Relaxed crystal structures

Sr2SnI6 (R-3m), relaxed in r2SCAN+rVV10:
{"group": "R-3m", "cell": {"a": 4.657, "c": 62.874}, "sites": [["Sr", "6c", 0, 0, 0.4437], ["Sn", "3a", 0, 0, 0], ["I", "6c", 0, 0, 0.0809], ["I", "6c", 0, 0, 0.1935], ["I", "6c", 0, 0, 0.3053]]}

Ra2SrI6 (P-62m), relaxed in r2SCAN+rVV10:
{"group": "P-62m", "cell": {"a": 9.291, "c": 4.985}, "sites": [["Sr", "1b", 0, 0, 0.5], ["Ra", "2c", "1/3", "2/3", 0], ["I", "3f", 0.2467, 0, 0], ["I", "3g", 0.5939, 0, 0.5]]}

Ba2SrI6 (I4/mmm), relaxed in r2SCAN+rVV10:
{"group": "I4/mmm", "cell": {"a": 5.761, "c": 24.531}, "sites": [["Sr", "2a", 0, 0, 0], ["Ba", "4e", 0, 0, 0.3347], ["I", "8g", 0, 0.5, 0.0803], ["I", "4d", 0, 0.5, 0.25]]}

Ra2SrI6 (I4/mmm), relaxed in r2SCAN+rVV10:
{"group": "I4/mmm", "cell": {"a": 5.834, "c": 24.969}, "sites": [["Sr", "2a", 0, 0, 0], ["Ra", "4e", 0, 0, 0.3356], ["I", "8g", 0, 0.5, 0.0784], ["I", "4d", 0, 0.5, 0.25]]}

Ra2SrI6 (Immm), relaxed in r2SCAN+rVV10:
{"group": "Immm", "cell": {"a": 5.866, "b": 17.453, "c": 8.295}, "sites": [["Sr", "2a", 0, 0, 0], ["Ra", "4g", 0, 0.3348, 0], ["I", "4j", 0.5, 0, 0.236], ["I", "8l", 0, 0.1613, 0.2437]]}

Tl2SrI4 (I4/mmm), relaxed in r2SCAN+rVV10:
{"group": "I4/mmm", "cell": {"a": 5.759, "c": 16.652}, "sites": [["Sr", "2a", 0, 0, 0], ["Tl", "4e", 0, 0, 0.2702], ["I", "8g", 0, 0.5, 0.1186]]}

Ra2SrI6 (Immm), relaxed in r2SCAN:
{"group": "Immm", "cell": {"a": 5.922, "b": 17.618, "c": 8.372}, "sites": [["Sr", "2a", 0, 0, 0], ["Ra", "4g", 0, 0.3349, 0], ["I", "4j", 0.5, 0, 0.2362], ["I", "8l", 0, 0.1613, 0.2437]]}
